Relaxed surfaces of Tl2ZnTe2 (Ibam)

Miller indices refer to the conventional cell with roughly a = 7.3 Å, b = 12.9 Å, c = 6.5 Å. A slab's termination, or an adsorbate's site, needn't be the most stable one. Unless it was free, the lattice is the bulk crystal's, which may come from another functional.

A (130) slab (12 Te, 12 Tl and 6 Zn atoms), relaxed in r2SCAN:
30
Lattice="6.8198 0 0 3.4099 12.8079 0 0 0 28.0066" pbc="T T F"
Tl 6.82 5.434 7.402
Te 3.41 5.591 8.132
Te 6.82 8.041 9.609
Tl 3.41 8.909 9.853
Zn 1.709 6.012 10.149
Zn 5.111 6.012 10.149
Tl 3.41 3.107 10.444
Te 6.82 3.952 10.442
Tl 6.82 11.067 11.218
Te 3.41 11.729 11.906
Te 3.41 6.426 12.203
Tl 6.82 6.866 12.984
Tl 6.82 2.171 13.39
Te 3.41 1.242 13.678
Zn 5.044 12.014 14.003
Zn 8.596 12.014 14.003
Te 6.82 9.979 14.328
Tl 3.41 9.05 14.617
Tl 3.41 4.355 15.022
Te 6.82 4.794 15.803
Te 3.41 12.3 16.1
Tl 3.41 0.154 16.789
Te 3.41 7.269 17.564
Tl 6.82 8.114 17.563
Zn 1.701 5.208 17.858
Zn 5.119 5.208 17.858
Tl 6.82 2.312 18.154
Te 3.41 3.18 18.397
Te 6.82 5.63 19.874
Tl 3.41 5.787 20.605

A (120) slab (20 Te, 20 Tl and 10 Zn atoms), relaxed in r2SCAN:
50
Lattice="6.8198 0 0 0 19.9927 0 0 0 30.4284" pbc="T T F"
Tl 3.41 12.626 7.401
Te 0 12.635 8.163
Tl 0 9.705 9.871
Tl 0 5.147 9.957
Te 3.41 10.518 10.048
Te 3.41 14.694 10.099
Zn 1.705 12.594 10.224
Zn 5.115 12.594 10.224
Tl 0 15.48 10.51
Te 3.41 5.29 10.688
Te 0 12.572 12.315
Tl 3.41 17.324 12.296
Tl 3.41 2.307 12.648
Te 0 3.143 12.578
Tl 3.41 8.24 12.602
Te 0 7.294 12.675
Zn 1.738 5.209 12.769
Zn 5.082 5.209 12.769
Te 0 17.831 13.106
Tl 3.41 12.873 13.182
Tl 0 9.996 14.706
Te 3.41 5.023 14.856
Tl 0 0.754 15.128
Te 3.41 15.63 15.136
Zn 1.631 17.693 15.214
Zn 5.188 17.693 15.214
Tl 0 14.639 15.3
Te 3.41 19.756 15.293
Te 3.41 10.371 15.572
Tl 0 5.397 15.723
Tl 3.41 2.52 17.246
Te 0 17.555 17.323
Zn 1.738 10.185 17.659
Zn 5.082 10.185 17.659
Tl 3.41 7.154 17.827
Te 0 8.1 17.754
Tl 3.41 13.087 17.781
Te 0 12.25 17.851
Te 0 2.821 18.113
Tl 3.41 18.063 18.133
Te 3.41 10.104 19.74
Tl 0 19.906 19.918
Zn 1.705 2.799 20.204
Zn 5.115 2.799 20.204
Te 3.41 0.699 20.329
Te 3.41 4.876 20.38
Tl 0 10.246 20.471
Tl 0 5.689 20.557
Te 0 2.758 22.266
Tl 3.41 2.767 23.027
